Relaxed structures: Pnma Ca2GeO4(101) on Fm-3m Rb2SnCl6(111)

1 cell of Ca2GeO4(101) on 2 of Rb2SnCl6(111), with [010] along [10-1]; the film is strained by +4.7% and −1.8% in the plane and −1.0% along its normal. The learned potential PET-MAD placed the film on the substrate, for up to three pairs of terminations. DFT then relaxed up to 6 Å on each side of the interface, with the rest of the substrate held and the rest of the film rigid, and the same atoms of each slab alone.

The interface (32 Ca, 48 Cl, 16 Ge, 64 O, 16 Rb and 8 Sn atoms), relaxed in r2SCAN+rVV10:
184
Lattice="7.087 0 0 0 12.2751 0 0 0 56" pbc="T T F"
Cl 1.737 1.01 7.592
Cl 5.344 1.005 7.597
Cl 3.543 4.129 7.59
Cl 1.801 7.142 7.597
Cl 5.28 7.147 7.592
Cl 7.086 10.267 7.59
Rb 0 4.092 7.759
Rb 3.543 10.229 7.759
Sn 0.002 0 8.971
Sn 3.545 6.137 8.971
Cl 7.084 1.983 10.421
Cl 1.827 5.145 10.418
Cl 5.261 5.146 10.421
Cl 3.541 8.121 10.421
Cl 1.717 11.283 10.421
Cl 5.37 11.283 10.418
Rb 3.544 2.048 10.491
Rb 0 8.186 10.491
Rb 0 0 13.364
Cl 3.543 0.051 13.4
Cl 1.816 3.043 13.4
Cl 5.271 3.043 13.4
Rb 3.543 6.138 13.364
Cl 0 6.189 13.4
Cl 1.728 9.181 13.4
Cl 5.359 9.181 13.4
Sn 3.543 2.046 14.81
Sn 0 8.183 14.81
Cl 1.816 1.048 16.221
Cl 5.271 1.048 16.221
Cl 3.543 4.041 16.221
Cl 1.728 7.186 16.221
Cl 5.359 7.186 16.221
Cl 0 10.178 16.221
Rb 0 4.092 16.257
Rb 3.543 10.229 16.257
Rb 3.543 2.046 19.15
Cl 0 2.097 19.186
Cl 1.728 5.089 19.186
Cl 5.359 5.089 19.186
Rb 0 8.183 19.15
Cl 3.543 8.234 19.186
Cl 1.816 11.227 19.186
Cl 5.271 11.227 19.186
Sn 0 4.092 20.597
Sn 3.543 10.229 20.597
Rb 0 0 22.044
Cl 1.728 3.094 22.007
Cl 5.359 3.094 22.007
Cl 0 6.086 22.007
Rb 3.543 6.138 22.044
Cl 1.816 9.232 22.007
Cl 5.271 9.232 22.007
Cl 3.543 12.224 22.007
Cl 5.267 0.88 24.674
Rb 0.153 4.083 24.864
Rb 3.52 10.258 24.931
Cl 2.135 7.21 25.032
Cl 1.628 0.912 25.118
Cl 3.577 4.031 25.341
Cl 5.555 6.83 25.264
Cl 6.962 10.223 25.303
Sn 6.78 0.127 26.388
Sn 3.66 6.098 26.613
Cl 6.551 2.299 27.481
Cl 4.816 11.674 27.777
Cl 1.703 5.431 27.904
Cl 3.98 8.186 27.886
Rb 0.739 8.598 28.079
Cl 5.096 5.002 28.327
Cl 1.107 11.704 28.252
Rb 2.642 2.276 28.635
Ca 6.151 0.854 30.006
Ca 5.621 7.063 30.179
O 6.085 9.24 30.434
O 1.932 9.432 30.447
O 0.646 2.2 30.561
O 4.297 1.933 30.806
Ca 3.958 10.184 31.18
O 0.388 7.122 31.343
Ge 0.535 8.897 31.328
O 4.134 6.285 31.525
Ca 4.143 4.014 31.714
O 5.567 12.049 31.881
Ge 0.616 2.986 32.089
O 2.785 11.983 32.089
Ge 4.129 0.801 32.193
O 6.303 4.033 32.423
O 2.015 4.005 32.464
Ge 4.077 7.132 33.042
O 4.086 8.91 32.989
O 0.541 9.502 32.998
Ca 0.653 11.903 33.113
Ca 0.583 5.875 33.222
O 0.579 1.873 33.485
O 4.148 1.746 33.686
O 2.652 6.789 34.025
O 5.508 6.784 34.031
Ca 2.312 9.109 34.528
Ca 5.887 9.111 34.515
Ca 2.321 2.966 34.58
Ca 5.929 2.973 34.577
O 1.996 11.427 35.118
O 6.234 11.434 35.101
O 0.574 4.402 35.213
O 4.109 4.051 35.632
Ca 4.11 0.11 35.789
Ca 4.108 6.306 35.91
O 4.109 8.715 36.05
O 0.565 9.259 36.076
Ge 0.566 11.039 36.091
O 2.675 1.931 36.661
O 5.542 1.931 36.661
Ge 0.565 5.205 36.759
Ge 4.108 2.914 37.01
O 1.998 6.188 37.109
O 6.22 6.191 37.107
Ge 4.108 9.354 37.678
O 4.11 11.134 37.691
O 0.564 11.676 37.719
Ca 0.565 1.813 37.858
Ca 0.565 8.011 37.98
O 0.564 4.069 38.138
O 4.109 3.696 38.574
O 2.684 8.978 38.67
O 5.531 8.975 38.671
Ca 2.337 5.137 39.238
Ca 5.88 5.138 39.238
Ca 2.338 11.277 39.238
Ca 5.881 11.273 39.239
O 1.99 1.293 39.809
O 6.23 1.296 39.808
O 0.566 6.574 39.906
O 4.109 6.204 40.341
Ca 4.11 2.263 40.498
Ca 4.108 8.46 40.619
Ge 0.566 0.917 40.801
O 4.109 10.868 40.76
O 0.565 11.412 40.786
O 2.675 4.085 41.371
O 5.542 4.084 41.371
Ge 0.565 7.358 41.469
Ge 4.108 5.067 41.72
O 1.998 8.341 41.819
O 6.22 8.345 41.816
O 4.11 1.012 42.401
O 0.564 1.555 42.429
Ge 4.108 11.507 42.387
Ca 0.565 3.967 42.568
Ca 0.565 10.164 42.689
O 0.564 6.223 42.848
O 4.121 5.869 43.266
O 2.693 11.116 43.382
O 5.537 11.121 43.359
Ca 2.379 7.289 43.9
Ca 5.851 7.317 43.901
Ca 2.359 1.17 43.966
Ca 5.863 1.17 43.963
O 1.99 3.5 44.458
O 6.237 3.519 44.497
O 0.6 8.554 44.744
O 4.101 8.383 45.036
Ca 4.131 4.387 45.23
Ca 4.196 10.648 45.34
O 4.098 0.751 45.5
O 0.564 1.387 45.473
Ge 0.576 3.162 45.471
O 2.719 6.197 46.041
O 5.524 6.252 46.016
Ge 0.579 9.481 46.244
O 6.336 10.583 46.328
Ge 4.114 7.245 46.415
O 2.022 10.512 46.581
Ca 0.548 6.27 46.783
O 0.689 3.964 47.029
O 4.029 3.114 47.105
Ca 0.447 0.093 47.235
Ge 4.15 1.326 47.194
O 0.766 8.347 47.614
O 5.553 0.768 48.011
O 2.552 1.025 48.026
O 4.052 7.97 47.969
Ca 2.281 3.177 48.303
Ca 2.566 9.379 48.399

The strained slab of Pnma Ca2GeO4(101) alone (32 Ca, 16 Ge and 64 O atoms), relaxed in r2SCAN+rVV10:
112
Lattice="7.087 0 0 0 12.2751 0 0 0 32" pbc="T T F"
Ca 6.12 0.9 6.852
Ca 5.794 7.152 6.942
O 6.09 9.294 7.225
O 1.992 9.548 7.219
O 0.521 2.307 7.275
O 4.321 1.947 7.606
Ca 3.97 10.219 8.012
O 0.474 7.192 8.118
Ge 0.6 8.979 8.05
O 4.234 6.325 8.215
Ca 4.102 4.016 8.471
O 5.569 12.069 8.673
Ge 0.579 3.039 8.828
O 2.795 12.003 8.926
Ge 4.126 0.831 8.99
O 1.991 4.037 9.219
O 6.276 4.092 9.193
O 0.559 9.541 9.746
Ge 4.117 7.133 9.767
O 4.101 8.911 9.764
Ca 0.661 11.927 9.903
Ca 0.591 5.907 9.991
O 0.562 1.909 10.212
O 4.148 1.78 10.476
O 2.69 6.774 10.742
O 5.535 6.798 10.778
Ca 2.311 2.989 11.338
Ca 5.926 3.012 11.337
Ca 2.32 9.12 11.279
Ca 5.901 9.129 11.267
O 2.001 11.447 11.883
O 6.237 11.457 11.858
O 0.579 4.429 11.97
O 4.11 4.075 12.39
Ca 4.112 0.134 12.547
Ca 4.11 6.33 12.668
O 4.11 8.739 12.808
O 0.567 9.283 12.834
Ge 0.567 11.063 12.849
O 2.676 1.955 13.419
O 5.543 1.955 13.42
Ge 0.566 5.229 13.518
Ge 4.11 2.938 13.768
O 2 6.212 13.868
O 6.222 6.215 13.865
Ge 4.11 9.378 14.436
O 4.111 11.158 14.449
O 0.565 11.7 14.477
Ca 0.566 1.838 14.616
Ca 0.566 8.035 14.738
O 0.566 4.093 14.897
O 4.111 3.72 15.332
O 2.686 9.002 15.428
O 5.533 8.999 15.429
Ca 2.339 5.161 15.996
Ca 5.881 5.162 15.997
Ca 2.339 11.301 15.996
Ca 5.882 11.297 15.997
O 1.992 1.317 16.567
O 6.231 1.32 16.567
O 0.567 6.598 16.664
O 4.11 6.228 17.1
Ca 4.112 2.288 17.257
Ca 4.11 8.484 17.378
O 4.11 10.892 17.518
O 0.567 11.437 17.544
Ge 0.567 0.941 17.559
O 2.676 4.109 18.129
O 5.543 4.108 18.129
Ge 0.566 7.382 18.227
Ge 4.11 5.091 18.478
O 2 8.365 18.577
O 6.222 8.369 18.575
Ge 4.11 11.531 19.146
O 4.111 1.036 19.159
O 0.565 1.579 19.187
Ca 0.566 3.991 19.326
Ca 0.566 10.188 19.448
O 0.566 6.247 19.606
O 4.122 5.893 20.024
O 2.694 11.14 20.14
O 5.539 11.145 20.118
Ca 2.361 1.194 20.724
Ca 5.865 1.194 20.722
Ca 2.38 7.313 20.659
Ca 5.853 7.341 20.66
O 1.992 3.524 21.216
O 6.239 3.543 21.255
O 0.602 8.578 21.502
O 4.103 8.407 21.794
Ca 4.133 4.411 21.988
Ca 4.197 10.672 22.099
O 0.565 1.411 22.231
Ge 0.578 3.186 22.229
O 4.099 0.775 22.258
O 2.72 6.221 22.8
O 5.526 6.276 22.774
Ge 0.581 9.505 23.002
O 6.338 10.607 23.087
Ge 4.115 7.269 23.173
O 2.024 10.536 23.34
Ca 0.549 6.294 23.541
O 0.691 3.988 23.788
O 4.031 3.138 23.864
Ca 0.448 0.117 23.994
Ge 4.152 1.35 23.952
O 0.767 8.371 24.372
O 4.053 7.994 24.727
O 5.555 0.792 24.77
O 2.554 1.049 24.785
Ca 2.283 3.201 25.062
Ca 2.567 9.403 25.157
